Relaxed crystal structures

Li3In2AlTe6 (I-42d), relaxed in r2SCAN:
{"group": "I-42d", "cell": {"a": 6.456, "c": 37.195}, "sites": [["Li", "4a", 0, 0, 0], ["Li", "8c", 0, 0, 0.3325], ["Al", "4b", 0, 0, 0.5], ["In", "8c", 0, 0, 0.1682], ["Te", "8d", 0.253, 0.25, 0.125], ["Te", "16e", 0.2635, 0.7441, 0.0391]]}

Li3In2GaTe6 (I-42d), relaxed in r2SCAN:
{"group": "I-42d", "cell": {"a": 6.449, "c": 37.254}, "sites": [["Li", "4a", 0, 0, 0], ["Li", "8c", 0, 0, 0.3328], ["Ga", "4b", 0, 0, 0.5], ["In", "8c", 0, 0, 0.1684], ["Te", "8d", 0.2524, 0.25, 0.125], ["Te", "16e", 0.2638, 0.7452, 0.0393]]}

Li2CuIn2AlTe6 (I-42d), relaxed in r2SCAN:
{"group": "I-42d", "cell": {"a": 6.273, "c": 37.84}, "sites": [["Cu", "4a", 0, 0, 0], ["Li", "8c", 0, 0, 0.3316], ["Al", "4b", 0, 0, 0.5], ["In", "8c", 0, 0, 0.1684], ["Te", "8d", 0.2613, 0.25, 0.125], ["Te", "16e", 0.2536, 0.7578, 0.0376]]}

Li2AgIn2AlTe6 (I-42d), relaxed in r2SCAN:
{"group": "I-42d", "cell": {"a": 6.44, "c": 37.553}, "sites": [["Ag", "4a", 0, 0, 0], ["Li", "8c", 0, 0, 0.3332], ["Al", "4b", 0, 0, 0.5], ["In", "8c", 0, 0, 0.1682], ["Te", "8d", 0.2523, 0.25, 0.125], ["Te", "16e", 0.2665, 0.7438, 0.0398]]}

Li5AgIn4Al2Te12 (I-4), relaxed in r2SCAN:
{"group": "I-4", "cell": {"a": 6.448, "c": 37.375}, "sites": [["Li", "2c", 0, 0.5, 0.25], ["Li", "4e", 0, 0, 0.3324], ["Li", "4f", 0, 0.5, 0.5833], ["Ag", "2a", 0, 0, 0], ["Al", "2b", 0, 0, 0.5], ["Al", "2d", 0, 0.5, 0.75], ["In", "4e", 0, 0, 0.1686], ["In", "4f", 0, 0.5, 0.0822], ["Te", "8g", 0.2662, 0.7434, 0.0399], ["Te", "8g", 0.2526, 0.2497, 0.1253], ["Te", "8g", 0.2638, 0.7555, 0.211]]}

Li5AgIn4Al2Te12 (C2), relaxed in r2SCAN:
{"group": "I2", "cell": {"a": 6.47, "b": 37.232, "c": 6.459, "beta": 89.99}, "sites": [["Li", "2a", 0, 0, 0], ["Li", "2a", 0, 0.6674, 0], ["Li", "2b", 0.5, 0.2492, 0], ["Li", "2b", 0.5, 0.5824, 0], ["Li", "2b", 0.5, 0.918, 0], ["Ag", "2a", 0, 0.3325, 0], ["In", "2a", 0, 0.1678, 0], ["In", "2a", 0, 0.8316, 0], ["In", "2b", 0.5, 0.0817, 0], ["In", "2b", 0.5, 0.4184, 0], ["Al", "2a", 0, 0.5001, 0], ["Al", "2b", 0.5, 0.7497, 0], ["Te", "4c", 0.7439, 0.0391, 0.2635], ["Te", "4c", 0.7362, 0.9611, 0.7435], ["Te", "4c", 0.2504, 0.1248, 0.253], ["Te", "4c", 0.7481, 0.8755, 0.2469], ["Te", "4c", 0.7569, 0.2106, 0.2634], ["Te", "4c", 0.7397, 0.7883, 0.7566]]}
